Relaxed structures: Fm-3m SrS(100) on F-43m CdSe(110)

3 cells of SrS(100) on 2 of CdSe(110), with [011] along [1-10]; the film is strained by +1.4% and −4.4% in the plane and +0.7% along its normal. The learned potential PET-MAD placed the film on the substrate, for up to three pairs of terminations. DFT then relaxed up to 6 Å on each side of the interface, with the rest of the substrate held and the rest of the film rigid, and the same atoms of each slab alone.

The interface (22 Cd, 18 S, 22 Se and 18 Sr atoms), relaxed in r2SCAN+rVV10:
80
Lattice="4.3211 0 0 0 12.2218 0 0 0 53.76" pbc="T T F"
Se 2.166 1.693 7.071
Se 2.166 7.804 7.071
Cd 0.005 0.479 7.803
Cd 0.005 6.59 7.803
Cd 2.165 3.071 9.296
Cd 2.165 9.182 9.296
Se 0.004 4.598 9.466
Se 0.004 10.708 9.466
Se 2.165 1.574 11.533
Se 2.165 7.685 11.533
Cd 0.005 0.041 11.622
Cd 0.005 6.152 11.622
Cd 2.161 3.056 13.728
Se 0 4.583 13.728
Cd 2.161 9.166 13.728
Se 0 10.694 13.728
Cd 0 0 15.888
Se 2.161 1.528 15.888
Cd 0 6.111 15.888
Se 2.161 7.639 15.888
Cd 2.161 3.056 18.049
Se 0 4.583 18.049
Cd 2.161 9.166 18.049
Se 0 10.694 18.049
Cd 0 0 20.21
Se 2.161 1.528 20.21
Cd 0 6.111 20.21
Se 2.161 7.639 20.21
Cd 2.161 3.056 22.37
Se 0 4.583 22.37
Cd 2.161 9.166 22.37
Se 0 10.694 22.37
Se 2.165 7.465 24.392
Cd 0.006 0.095 24.487
Se 2.166 1.613 24.555
Cd 0.004 5.953 24.656
Cd 2.172 9.22 26.306
Se 0.011 10.676 26.532
Cd 2.169 3.016 26.81
Se 0.009 4.584 26.959
Se 2.174 7.941 28.58
Se 2.174 1.272 28.764
Cd 0.013 6.54 28.813
Cd 0.014 11.974 28.841
S 0.015 10.853 31.334
S 0.015 6.623 31.527
Sr 2.176 8.767 31.464
Sr 2.176 4.572 31.598
Sr 2.176 0.706 31.689
S 0.016 2.669 31.801
S 2.177 8.775 34.515
S 2.177 4.713 34.619
Sr 0.016 6.717 34.576
Sr 0.016 10.805 34.58
S 2.177 0.587 34.657
Sr 0.016 2.664 34.669
Sr 2.177 0.616 37.625
S 0.016 2.653 37.625
Sr 2.177 4.69 37.625
S 0.016 6.727 37.625
Sr 2.177 8.764 37.625
S 0.016 10.801 37.625
S 2.177 0.616 40.657
Sr 0.016 2.653 40.657
S 2.177 4.69 40.657
Sr 0.016 6.727 40.657
S 2.177 8.764 40.657
Sr 0.016 10.801 40.657
Sr 2.181 0.62 43.689
S 0.02 2.659 43.672
Sr 2.181 4.694 43.689
S 0.02 6.733 43.672
Sr 2.181 8.768 43.689
S 0.02 10.806 43.672
Sr 0.02 2.656 46.645
Sr 0.02 6.73 46.645
Sr 0.02 10.804 46.645
S 2.18 0.621 46.69
S 2.18 4.694 46.69
S 2.18 8.768 46.69

The strained slab of Fm-3m SrS(100) alone (18 S and 18 Sr atoms), relaxed in r2SCAN+rVV10:
36
Lattice="4.3211 0 0 0 12.2218 0 0 0 28.8" pbc="T T F"
S 0.018 10.803 6.848
Sr 2.179 0.62 6.896
S 0.018 2.657 6.85
Sr 2.179 4.691 6.898
S 0.017 6.73 6.851
Sr 2.179 8.766 6.896
S 2.177 0.618 9.871
Sr 0.015 2.654 9.856
S 2.176 4.693 9.871
Sr 0.016 6.729 9.852
S 2.177 8.766 9.87
Sr 0.017 10.802 9.852
Sr 2.178 0.616 12.887
S 0.018 2.653 12.887
Sr 2.178 4.69 12.887
S 0.018 6.727 12.887
Sr 2.178 8.764 12.887
S 0.018 10.801 12.887
S 2.178 0.616 15.919
Sr 0.018 2.653 15.919
S 2.178 4.69 15.919
Sr 0.018 6.727 15.919
S 2.178 8.764 15.919
Sr 0.018 10.801 15.919
S 0.021 2.658 18.934
S 0.021 6.732 18.934
S 0.021 10.806 18.934
Sr 2.182 0.62 18.952
Sr 2.182 4.694 18.952
Sr 2.182 8.768 18.952
Sr 0.021 2.656 21.907
Sr 0.021 6.73 21.907
Sr 0.021 10.804 21.907
S 2.181 0.62 21.952
S 2.181 4.694 21.952
S 2.181 8.768 21.952
